Relaxed structures from a DFT study of interstitial C at the coincidence interface of Al-terminated θ-CuAl2(001) with Ti(0001)

They can include metastable forms and reference structures, such as a clean host or a free molecule. Learned potentials proposed many of the starting structures, and made any amorphous part.

A slab (Al60Cu30Ti60, net moment 4.7 μB), relaxed in r2SCAN with the first 33 atoms held:
150
Lattice="6.0007 6.0007 0 -12.0015 6.0007 0 0 0 32.61" pbc="T T F"
Ti -7.492 8.605 13.248
Ti 0.922 6.165 13.272
Ti -0.301 1.353 13.446
Ti -3.84 4.972 13.382
Ti 3.599 5.186 13.503
Ti -0.138 8.637 13.491
Ti -2.746 9.723 13.536
Ti -0.957 4.064 13.693
Ti -9.323 6.45 13.74
Ti -4.796 7.582 13.754
Ti 1.766 3.114 14.02
Ti -6.548 5.341 14.112
Ti -2.065 6.854 14.126
Ti -3.009 1.9 14.181
Ti -5.499 10.45 14.173
Cu -2.578 4.207 15.581
Cu 0.561 7.338 15.555
Cu -8.02 9.751 15.587
Al -4.906 3.702 15.719
Cu -11.01 6.674 15.705
Al -6.831 7.6 15.739
Al 1.985 5.353 15.826
Al -0.518 2.738 15.978
Al -9.131 5.097 15.972
Al 4.624 6.164 15.962
Al -4.099 6.186 16.127
Cu -3.94 8.69 16.074
Al -1.425 8.85 16.081
Al -0.828 5.589 16.41
Cu -6.556 5.29 16.787
Al -9.556 8.259 16.788
Al -5.887 10.033 16.922
Al -3.26 1.994 16.977
Ti -7.078 4.193 6.64
Ti -2.229 5.464 6.595
Ti 1.304 1.832 6.683
Ti -4.077 3.56 6.748
Ti 0.685 4.705 6.694
Ti 5.443 5.884 6.698
Ti 2.483 6.765 6.656
Ti -7.88 7.089 6.7
Ti -3.026 8.279 6.709
Ti -5.916 8.994 6.736
Ti -1.34 2.508 7.011
Ti -9.745 4.915 7.023
Ti 3.456 3.727 7.096
Ti -4.942 6.158 7.145
Ti -0.175 7.318 7.103
Ti -5.781 3.292 8.903
Ti -1.026 4.45 8.885
Ti 3.784 5.669 8.855
Ti -6.877 5.782 8.944
Ti -9.448 6.823 8.938
Ti -3.25 2.21 8.998
Ti 1.52 3.348 8.951
Ti -2.105 6.98 8.969
Ti -4.603 8.074 8.988
Ti -5.671 10.598 8.964
Ti 1.138 6.029 9.177
Ti -7.267 8.427 9.25
Ti -2.477 9.663 9.192
Ti -0.12 1.27 9.25
Ti -3.673 4.864 9.323
Ti 3.294 3.902 11.045
Ti -0.289 7.489 10.985
Ti -1.506 2.706 11.246
Ti -9.89 5.05 11.237
Ti -5.105 6.314 11.209
Ti -6.729 4.161 11.438
Ti 2.913 6.59 11.374
Ti -4.19 3.039 11.535
Ti 0.676 4.225 11.464
Ti -1.83 5.373 11.461
Ti 5.451 5.449 11.509
Ti -7.746 6.629 11.47
Ti -10.275 7.715 11.479
Ti -5.469 8.982 11.481
Ti -2.942 7.872 11.584
Cu 3.399 4.487 17.821
Cu -5.543 7.424 17.824
Cu 0.266 1.407 17.89
Cu -2.714 4.455 17.905
Cu 0.333 7.376 17.902
Cu -2.448 10.141 17.983
Al -9.604 6.312 18.861
Al -7.691 8.318 18.951
Al -1.66 2.409 19.135
Al -4.705 3.423 19.105
Al 1.292 3.475 19.063
Al -3.661 6.418 19.105
Al 2.391 6.407 19.147
Al -4.551 9.358 19.104
Al -6.596 5.39 19.228
Al -0.644 5.373 19.163
Al -1.684 8.232 19.221
Al -6.547 11.335 19.164
Cu 3.378 4.375 20.234
Cu 0.384 1.389 20.256
Cu -8.646 4.409 20.325
Cu -2.672 4.399 20.297
Cu -5.668 7.442 20.277
Cu 0.377 7.393 20.31
Al -9.616 8.375 21.445
Al -3.598 2.357 21.491
Al -6.6 3.445 21.512
Al -0.606 3.459 21.48
Al 1.303 5.345 21.486
Al -10.674 5.37 21.467
Al -4.713 5.375 21.483
Al -1.692 6.447 21.505
Al 4.312 6.444 21.463
Al -7.714 6.471 21.501
Al -3.604 8.347 21.523
Al -6.611 9.447 21.463
Cu 0.348 1.403 22.658
Cu -8.652 4.405 22.708
Cu -2.662 4.414 22.688
Cu 3.352 4.412 22.66
Cu -5.659 7.416 22.694
Cu 0.355 7.403 22.711
Al -1.709 2.35 23.833
Al 1.306 3.45 23.832
Al -6.6 11.352 23.832
Al -4.711 3.465 23.863
Al -6.603 5.369 23.868
Al -0.596 5.35 23.86
Al -9.603 6.466 23.851
Al -3.6 6.473 23.857
Al 2.404 6.452 23.854
Al -7.712 8.368 23.85
Al -1.697 8.358 23.884
Al -4.708 9.466 23.868
Cu 0.349 1.404 25.114
Cu -2.655 4.409 25.134
Cu 3.345 4.409 25.132
Cu -8.656 4.41 25.166
Cu -5.661 7.422 25.155
Cu 0.354 7.406 25.168
Al -3.546 2.316 26.079
Al -6.551 3.513 26.101
Al -0.583 3.469 26.079
Al 1.256 5.297 26.081
Al -4.722 5.352 26.1
Al -7.754 6.512 26.092
Al -1.732 6.476 26.105
Al 4.284 6.479 26.08
Al -9.597 8.346 26.1
Al -3.568 8.314 26.1
Al -6.581 9.51 26.093
Al -4.74 11.337 26.091

A slab (Al60CCu30Ti60, net moment 6 μB), relaxed in r2SCAN with the first 33 atoms held:
151
Lattice="6.0007 6.0007 0 -12.0015 6.0007 0 0 0 32.61" pbc="T T F"
Ti -7.492 8.605 13.248
Ti 0.922 6.165 13.272
Ti -0.301 1.353 13.446
Ti -3.84 4.972 13.382
Ti 3.599 5.186 13.503
Ti -0.138 8.637 13.491
Ti -2.746 9.723 13.536
Ti -0.957 4.064 13.693
Ti -9.323 6.45 13.74
Ti -4.796 7.582 13.754
Ti 1.766 3.114 14.02
Ti -6.548 5.341 14.112
Ti -2.065 6.854 14.126
Ti -3.009 1.9 14.181
Ti -5.499 10.45 14.173
Cu -2.578 4.207 15.581
Cu 0.561 7.338 15.555
Cu -8.02 9.751 15.587
Al -4.906 3.702 15.719
Cu -11.01 6.674 15.705
Al -6.831 7.6 15.739
Al 1.985 5.353 15.826
Al -0.518 2.738 15.978
Al -9.131 5.097 15.972
Al 4.624 6.164 15.962
Al -4.099 6.186 16.127
Cu -3.94 8.69 16.074
Al -1.425 8.85 16.081
Al -0.828 5.589 16.41
Cu -6.556 5.29 16.787
Al -9.556 8.259 16.788
Al -5.887 10.033 16.922
Al -3.26 1.994 16.977
Ti -3.487 8.217 6.3
Ti -2.062 5.643 6.441
Ti 2.872 6.638 6.366
Ti 1.415 1.896 6.473
C -1.586 7.644 6.513
Ti -7.745 6.975 6.685
Ti -3.952 3.601 6.834
Ti -7.176 3.696 6.804
Ti 0.829 4.697 6.785
Ti 5.676 5.974 6.809
Ti -6.062 9.169 6.759
Ti -1.204 2.583 7.101
Ti -4.933 6.082 7.138
Ti 0.346 7.314 7.118
Ti -3.704 10.85 7.131
Ti 3.403 3.601 7.151
Ti -2.025 7.179 8.702
Ti 3.818 5.675 8.803
Ti -0.979 4.588 8.86
Ti -9.46 6.826 8.885
Ti -4.62 8.073 8.942
Ti -3.203 2.205 8.986
Ti -5.669 3.339 8.991
Ti 1.458 3.3 9.01
Ti -6.909 5.72 8.958
Ti -5.699 10.555 9.062
Ti -3.554 4.925 9.319
Ti 1.237 5.963 9.333
Ti -7.275 8.358 9.311
Ti -0.09 1.207 9.377
Ti -2.48 9.667 9.376
Ti 3.308 3.928 11.012
Ti -0.28 7.508 10.954
Ti -1.464 2.77 11.192
Ti -5.104 6.307 11.164
Ti -9.905 5.072 11.25
Ti 2.984 6.618 11.382
Ti -6.672 4.161 11.488
Ti 0.714 4.214 11.52
Ti -1.78 5.409 11.471
Ti -7.734 6.587 11.496
Ti -10.234 7.72 11.489
Ti -5.442 8.954 11.489
Ti -4.141 3.043 11.552
Ti -2.932 7.842 11.553
Ti -6.542 11.41 11.571
Cu 3.397 4.488 17.821
Cu -5.543 7.427 17.824
Cu 0.266 1.409 17.89
Cu -2.716 4.457 17.904
Cu 0.331 7.379 17.902
Cu -2.448 10.142 17.983
Al -9.605 6.313 18.861
Al -7.692 8.319 18.952
Al -1.661 2.411 19.134
Al -4.707 3.426 19.104
Al 1.291 3.478 19.063
Al -3.662 6.42 19.105
Al 2.391 6.409 19.147
Al -4.551 9.361 19.105
Al -6.598 5.393 19.228
Al -0.645 5.375 19.163
Al -1.685 8.234 19.221
Al -6.547 11.337 19.163
Cu 3.378 4.377 20.234
Cu 0.384 1.391 20.256
Cu -8.647 4.411 20.325
Cu -2.673 4.401 20.296
Cu -5.668 7.444 20.278
Cu 0.376 7.396 20.309
Al -9.617 8.377 21.445
Al -3.599 2.36 21.491
Al -6.6 3.448 21.512
Al -0.606 3.461 21.48
Al 1.302 5.347 21.486
Al -10.675 5.372 21.467
Al -4.714 5.378 21.483
Al -1.693 6.45 21.504
Al 4.311 6.447 21.463
Al -7.715 6.474 21.502
Al -3.605 8.35 21.523
Al -6.612 9.45 21.463
Cu 0.347 1.406 22.658
Cu -8.653 4.408 22.709
Cu -2.663 4.417 22.687
Cu 3.351 4.415 22.66
Cu -5.66 7.419 22.694
Cu 0.354 7.406 22.711
Al -1.71 2.353 23.833
Al 1.305 3.453 23.832
Al -7.713 8.371 23.85
Al -6.6 11.355 23.832
Al -4.712 3.468 23.863
Al -6.604 5.372 23.869
Al -0.597 5.353 23.86
Al -9.604 6.468 23.852
Al -3.6 6.476 23.857
Al 2.403 6.454 23.854
Al -1.697 8.361 23.885
Al -4.709 9.469 23.869
Cu 0.348 1.407 25.114
Cu -2.655 4.411 25.133
Cu 3.345 4.412 25.132
Cu -8.657 4.413 25.168
Cu -5.662 7.425 25.155
Cu 0.354 7.409 25.168
Al -3.547 2.319 26.079
Al -6.55 3.517 26.101
Al -0.584 3.472 26.078
Al 1.256 5.3 26.081
Al -4.721 5.356 26.101
Al -7.755 6.515 26.093
Al -1.733 6.478 26.105
Al 4.283 6.482 26.08
Al -9.598 8.349 26.1
Al -3.569 8.317 26.1
Al -6.583 9.512 26.093
Al -4.742 11.339 26.091

A slab (Al60Cu30Ti60, net moment 7.2 μB), relaxed in r2SCAN with the first 33 atoms held:
150
Lattice="6.0007 6.0007 0 -12.0015 6.0007 0 0 0 32.61" pbc="T T F"
Ti -7.492 8.605 13.248
Ti 0.922 6.165 13.272
Ti -0.301 1.353 13.446
Ti -3.84 4.972 13.382
Ti 3.599 5.186 13.503
Ti -0.138 8.637 13.491
Ti -2.746 9.723 13.536
Ti -0.957 4.064 13.693
Ti -9.323 6.45 13.74
Ti -4.796 7.582 13.754
Ti 1.766 3.114 14.02
Ti -6.548 5.341 14.112
Ti -2.065 6.854 14.126
Ti -3.009 1.9 14.181
Ti -5.499 10.45 14.173
Cu -2.578 4.207 15.581
Cu 0.561 7.338 15.555
Cu -8.02 9.751 15.587
Al -4.906 3.702 15.719
Cu -11.01 6.674 15.705
Al -6.831 7.6 15.739
Al 1.985 5.353 15.826
Al -0.518 2.738 15.978
Al -9.131 5.097 15.972
Al 4.624 6.164 15.962
Al -4.099 6.186 16.127
Cu -3.94 8.69 16.074
Al -1.425 8.85 16.081
Al -0.828 5.589 16.41
Cu -6.556 5.29 16.787
Al -9.556 8.259 16.788
Al -5.887 10.033 16.922
Al -3.26 1.994 16.977
Ti -7.034 4.301 6.581
Ti 2.51 6.609 6.643
Ti 1.333 1.798 6.67
Ti -4.223 3.489 6.713
Ti 0.601 4.672 6.683
Ti -2.309 5.42 6.716
Ti 5.46 5.885 6.706
Ti -7.747 7.093 6.738
Ti -2.92 8.313 6.736
Ti -5.87 9.077 6.682
Ti -1.331 2.507 6.998
Ti -0.184 7.314 7.04
Ti 3.468 3.717 7.105
Ti -9.752 4.939 7.076
Ti -4.96 6.148 7.119
Ti -3.265 2.205 8.93
Ti -5.851 3.264 8.889
Ti 1.526 3.363 8.931
Ti -1.036 4.42 8.914
Ti 3.808 5.676 8.886
Ti -9.413 6.85 8.939
Ti -6.874 5.771 8.987
Ti -2.106 6.962 8.986
Ti -4.611 8.071 8.952
Ti -5.66 10.605 8.993
Ti 1.129 6.031 9.144
Ti -0.094 1.277 9.242
Ti -2.502 9.663 9.231
Ti -3.705 4.846 9.294
Ti -7.249 8.438 9.253
Ti 3.295 3.905 11.041
Ti -0.292 7.471 10.995
Ti -1.519 2.685 11.249
Ti -9.885 5.074 11.24
Ti -5.094 6.316 11.205
Ti -6.728 4.157 11.436
Ti 2.9 6.586 11.365
Ti -4.195 3.035 11.512
Ti 0.668 4.228 11.453
Ti -1.846 5.36 11.465
Ti 5.449 5.455 11.515
Ti -7.737 6.639 11.484
Ti -10.272 7.727 11.482
Ti -5.458 8.985 11.475
Ti -2.94 7.865 11.588
Cu 3.398 4.488 17.821
Cu -5.544 7.426 17.824
Cu 0.266 1.409 17.89
Cu -2.717 4.457 17.905
Cu 0.331 7.379 17.901
Cu -2.448 10.142 17.983
Al -9.605 6.313 18.861
Al -7.692 8.319 18.951
Al -1.661 2.41 19.134
Al -4.708 3.426 19.104
Al 1.291 3.477 19.062
Al -3.662 6.42 19.106
Al 2.39 6.409 19.146
Al -4.551 9.36 19.105
Al -6.599 5.393 19.228
Al -0.646 5.375 19.163
Al -1.685 8.233 19.222
Al -6.547 11.337 19.164
Cu 3.378 4.376 20.233
Cu 0.384 1.39 20.256
Cu -8.647 4.41 20.325
Cu -2.674 4.4 20.296
Cu -5.668 7.444 20.278
Cu 0.376 7.395 20.309
Al -9.617 8.376 21.444
Al -3.599 2.359 21.49
Al -6.6 3.447 21.512
Al -0.606 3.46 21.479
Al 1.302 5.347 21.485
Al -10.675 5.371 21.467
Al -4.714 5.377 21.483
Al -1.693 6.449 21.504
Al 4.312 6.446 21.463
Al -7.714 6.473 21.503
Al -3.604 8.349 21.524
Al -6.612 9.449 21.463
Cu 0.347 1.406 22.657
Cu -8.652 4.407 22.709
Cu -2.663 4.415 22.687
Cu 3.351 4.414 22.659
Cu -5.659 7.418 22.695
Cu 0.355 7.405 22.711
Al -1.71 2.352 23.833
Al 1.306 3.453 23.832
Al -6.6 11.354 23.831
Al -4.711 3.467 23.864
Al -6.603 5.371 23.869
Al -0.596 5.352 23.859
Al -9.604 6.467 23.851
Al -3.6 6.475 23.857
Al 2.404 6.453 23.852
Al -7.712 8.37 23.851
Al -1.697 8.36 23.885
Al -4.708 9.468 23.87
Cu 0.348 1.407 25.114
Cu -2.655 4.409 25.133
Cu 3.345 4.411 25.131
Cu -8.656 4.412 25.168
Cu -5.661 7.425 25.156
Cu 0.354 7.408 25.168
Al -3.545 2.315 26.078
Al -6.549 3.518 26.101
Al -0.582 3.473 26.076
Al 1.258 5.301 26.08
Al -4.719 5.356 26.102
Al -7.755 6.514 26.093
Al -1.73 6.474 26.106
Al 4.286 6.478 26.081
Al -9.598 8.348 26.1
Al -3.566 8.313 26.1
Al -6.581 9.513 26.092
Al -4.74 11.34 26.093

A slab (Al60Cu30Ti60, net moment 14.6 μB), relaxed in r2SCAN with the first 33 atoms held:
150
Lattice="6.0007 6.0007 0 -12.0015 6.0007 0 0 0 32.61" pbc="T T F"
Ti -7.492 8.605 13.248
Ti 0.922 6.165 13.272
Ti -0.301 1.353 13.446
Ti -3.84 4.972 13.382
Ti 3.599 5.186 13.503
Ti -0.138 8.637 13.491
Ti -2.746 9.723 13.536
Ti -0.957 4.064 13.693
Ti -9.323 6.45 13.74
Ti -4.796 7.582 13.754
Ti 1.766 3.114 14.02
Ti -6.548 5.341 14.112
Ti -2.065 6.854 14.126
Ti -3.009 1.9 14.181
Ti -5.499 10.45 14.173
Cu -2.578 4.207 15.581
Cu 0.561 7.338 15.555
Cu -8.02 9.751 15.587
Al -4.906 3.702 15.719
Cu -11.01 6.674 15.705
Al -6.831 7.6 15.739
Al 1.985 5.353 15.826
Al -0.518 2.738 15.978
Al -9.131 5.097 15.972
Al 4.624 6.164 15.962
Al -4.099 6.186 16.127
Cu -3.94 8.69 16.074
Al -1.425 8.85 16.081
Al -0.828 5.589 16.41
Cu -6.556 5.29 16.787
Al -9.556 8.259 16.788
Al -5.887 10.033 16.922
Al -3.26 1.994 16.977
Ti 1.292 1.767 6.704
Ti -4.207 3.482 6.731
Ti -7.111 4.211 6.684
Ti 0.591 4.65 6.698
Ti -2.309 5.39 6.724
Ti 5.415 5.864 6.711
Ti 2.499 6.613 6.667
Ti -7.819 7.067 6.73
Ti -3.01 8.262 6.731
Ti -5.901 8.995 6.726
Ti -1.364 2.508 6.964
Ti 3.438 3.704 6.994
Ti -9.768 4.908 6.952
Ti -4.953 6.115 7
Ti -0.175 7.31 7.014
Ti -3.256 2.198 8.941
Ti -5.847 3.236 8.899
Ti 1.544 3.351 8.918
Ti -1.046 4.395 8.918
Ti 3.776 5.621 8.873
Ti -6.839 5.79 8.943
Ti -9.448 6.776 8.927
Ti -4.645 8.001 8.944
Ti -2.084 6.979 8.957
Ti -5.63 10.601 8.953
Ti -0.151 1.293 9.225
Ti 1.099 6.033 9.155
Ti -7.312 8.462 9.225
Ti -2.552 9.691 9.179
Ti -3.731 4.87 9.274
Ti -0.309 7.46 11.023
Ti 3.273 3.887 11.082
Ti -1.536 2.676 11.28
Ti -9.907 5.043 11.297
Ti -5.112 6.291 11.256
Ti -6.768 4.152 11.42
Ti 0.649 4.223 11.443
Ti -1.871 5.355 11.45
Ti 2.878 6.579 11.354
Ti -5.495 8.968 11.447
Ti 1.699 1.708 11.464
Ti -4.215 3.047 11.5
Ti 5.431 5.457 11.487
Ti -7.76 6.643 11.451
Ti -2.961 7.872 11.566
Cu 3.398 4.487 17.821
Cu -5.543 7.425 17.824
Cu 0.265 1.408 17.89
Cu -2.716 4.455 17.905
Cu 0.332 7.377 17.901
Cu -2.449 10.141 17.982
Al -9.605 6.313 18.86
Al -7.692 8.318 18.95
Al -1.661 2.409 19.135
Al -4.707 3.424 19.105
Al 1.29 3.476 19.062
Al -3.662 6.418 19.105
Al 2.39 6.407 19.146
Al -4.553 9.359 19.105
Al -6.598 5.391 19.228
Al -0.646 5.373 19.163
Al -1.685 8.232 19.22
Al -6.548 11.336 19.164
Cu 3.377 4.375 20.234
Cu 0.383 1.389 20.255
Cu -8.648 4.409 20.324
Cu -2.674 4.399 20.296
Cu -5.669 7.442 20.277
Cu 0.376 7.394 20.309
Al -9.617 8.375 21.444
Al -3.599 2.357 21.491
Al -6.601 3.445 21.512
Al -0.607 3.459 21.48
Al 1.301 5.345 21.485
Al -10.675 5.37 21.466
Al -4.715 5.375 21.483
Al -1.693 6.447 21.504
Al 4.311 6.445 21.463
Al -7.715 6.472 21.501
Al -3.605 8.347 21.523
Al -6.612 9.447 21.462
Cu 0.347 1.404 22.657
Cu -8.653 4.405 22.708
Cu -2.664 4.415 22.687
Cu 3.35 4.413 22.659
Cu -5.66 7.415 22.694
Cu 0.354 7.403 22.711
Al -1.71 2.351 23.832
Al 1.305 3.451 23.831
Al -7.713 8.368 23.849
Al -6.601 11.352 23.832
Al -4.713 3.465 23.863
Al -6.604 5.369 23.868
Al -0.598 5.35 23.86
Al -9.605 6.466 23.851
Al -3.601 6.474 23.857
Al 2.403 6.452 23.853
Al -1.698 8.359 23.883
Al -4.71 9.466 23.867
Cu 0.347 1.405 25.114
Cu -2.656 4.409 25.133
Cu 3.344 4.409 25.131
Cu -8.658 4.411 25.166
Cu -5.662 7.422 25.155
Cu 0.353 7.406 25.167
Al -3.548 2.316 26.078
Al -6.553 3.513 26.1
Al -0.584 3.47 26.078
Al 1.256 5.298 26.08
Al -4.723 5.351 26.099
Al -7.756 6.512 26.091
Al -1.734 6.476 26.104
Al 4.282 6.479 26.079
Al -9.598 8.346 26.1
Al -3.569 8.315 26.1
Al -6.584 9.509 26.092
Al -4.743 11.336 26.09

A slab (Al60CCu30Ti60, net moment 6 μB), relaxed in r2SCAN with the first 33 atoms held:
151
Lattice="6.0007 6.0007 0 -12.0015 6.0007 0 0 0 32.61" pbc="T T F"
Ti -7.492 8.605 13.248
Ti 0.922 6.165 13.272
Ti -0.301 1.353 13.446
Ti -3.84 4.972 13.382
Ti 3.599 5.186 13.503
Ti -0.138 8.637 13.491
Ti -2.746 9.723 13.536
Ti -0.957 4.064 13.693
Ti -9.323 6.45 13.74
Ti -4.796 7.582 13.754
Ti 1.766 3.114 14.02
Ti -6.548 5.341 14.112
Ti -2.065 6.854 14.126
Ti -3.009 1.9 14.181
Ti -5.499 10.45 14.173
Cu -2.578 4.207 15.581
Cu 0.561 7.338 15.555
Cu -8.02 9.751 15.587
Al -4.906 3.702 15.719
Cu -11.01 6.674 15.705
Al -6.831 7.6 15.739
Al 1.985 5.353 15.826
Al -0.518 2.738 15.978
Al -9.131 5.097 15.972
Al 4.624 6.164 15.962
Al -4.099 6.186 16.127
Cu -3.94 8.69 16.074
Al -1.425 8.85 16.081
Al -0.828 5.589 16.41
Cu -6.556 5.29 16.787
Al -9.556 8.259 16.788
Al -5.887 10.033 16.922
Al -3.26 1.994 16.977
Ti -1.921 5.663 6.434
Ti 2.47 7.145 6.374
Ti -6.854 4.126 6.549
C 3.16 5.259 6.461
Ti 5.16 5.759 6.47
Ti -7.826 6.742 6.473
Ti -2.979 8.339 6.639
Ti 1.269 1.666 6.806
Ti 1.121 4.778 6.777
Ti -5.901 8.743 6.772
Ti -3.812 3.836 6.899
Ti -1.292 2.539 7.055
Ti -8.457 9.335 7.096
Ti -3.769 10.884 7.067
Ti -4.766 6.222 7.227
Ti -0.084 7.385 7.209
Ti 3.618 5.604 8.688
Ti -5.672 3.378 8.941
Ti -0.994 4.511 8.863
Ti -6.802 5.813 8.919
Ti -5.782 10.581 8.855
Ti -3.244 2.208 9.025
Ti 1.478 3.288 8.988
Ti -9.381 6.819 8.97
Ti -2.083 7.022 8.96
Ti -4.494 8.165 9.052
Ti -0.148 1.175 9.232
Ti -2.352 9.698 9.166
Ti 1.111 6.016 9.31
Ti -7.165 8.365 9.361
Ti -3.586 4.881 9.469
Ti 3.305 3.894 11.008
Ti -0.265 7.549 10.97
Ti -1.464 2.739 11.184
Ti -9.906 5.042 11.152
Ti -5.089 6.362 11.204
Ti 2.956 6.583 11.359
Ti -6.675 4.185 11.459
Ti 0.71 4.199 11.512
Ti -1.757 5.41 11.494
Ti -7.747 6.601 11.476
Ti -10.262 7.693 11.495
Ti -5.435 9.006 11.533
Ti -6.553 11.429 11.486
Ti -4.143 3.02 11.587
Ti -2.911 7.9 11.596
Cu 3.398 4.488 17.821
Cu -5.543 7.426 17.824
Cu 0.267 1.409 17.89
Cu -2.715 4.456 17.905
Cu 0.331 7.378 17.902
Cu -2.447 10.142 17.983
Al -9.604 6.312 18.861
Al -7.692 8.318 18.951
Al -1.66 2.41 19.135
Al -4.706 3.425 19.105
Al 1.292 3.477 19.063
Al -3.661 6.419 19.105
Al 2.391 6.408 19.146
Al -4.551 9.36 19.105
Al -6.597 5.392 19.228
Al -0.644 5.374 19.163
Al -1.684 8.233 19.222
Al -6.546 11.337 19.164
Cu 3.379 4.376 20.234
Cu 0.385 1.39 20.256
Cu -8.646 4.41 20.325
Cu -2.672 4.4 20.297
Cu -5.667 7.443 20.278
Cu 0.377 7.395 20.309
Al -9.616 8.376 21.445
Al -3.598 2.359 21.491
Al -6.599 3.446 21.512
Al -0.605 3.46 21.48
Al 1.303 5.346 21.486
Al -10.674 5.371 21.467
Al -4.713 5.377 21.483
Al -1.692 6.448 21.505
Al 4.312 6.446 21.463
Al -7.714 6.473 21.502
Al -3.603 8.348 21.523
Al -6.611 9.449 21.463
Cu 0.348 1.405 22.658
Cu -8.652 4.406 22.709
Cu -2.662 4.415 22.687
Cu 3.352 4.414 22.66
Cu -5.658 7.417 22.694
Cu 0.355 7.404 22.711
Al -1.709 2.352 23.833
Al 1.306 3.452 23.832
Al -7.712 8.37 23.85
Al -6.599 11.353 23.832
Al -4.711 3.466 23.864
Al -6.603 5.371 23.869
Al -0.596 5.351 23.861
Al -9.603 6.467 23.852
Al -3.599 6.475 23.857
Al 2.404 6.453 23.854
Al -1.696 8.36 23.885
Al -4.708 9.467 23.868
Cu 0.349 1.406 25.114
Cu -2.655 4.41 25.133
Cu 3.346 4.411 25.132
Cu -8.656 4.412 25.167
Cu -5.661 7.424 25.155
Cu 0.355 7.407 25.169
Al -3.546 2.317 26.079
Al -6.549 3.516 26.101
Al -0.583 3.471 26.079
Al 1.257 5.299 26.081
Al -4.72 5.354 26.101
Al -7.754 6.514 26.092
Al -1.732 6.477 26.105
Al 4.285 6.48 26.08
Al -9.597 8.348 26.101
Al -3.568 8.316 26.1
Al -6.582 9.511 26.093
Al -4.741 11.338 26.091
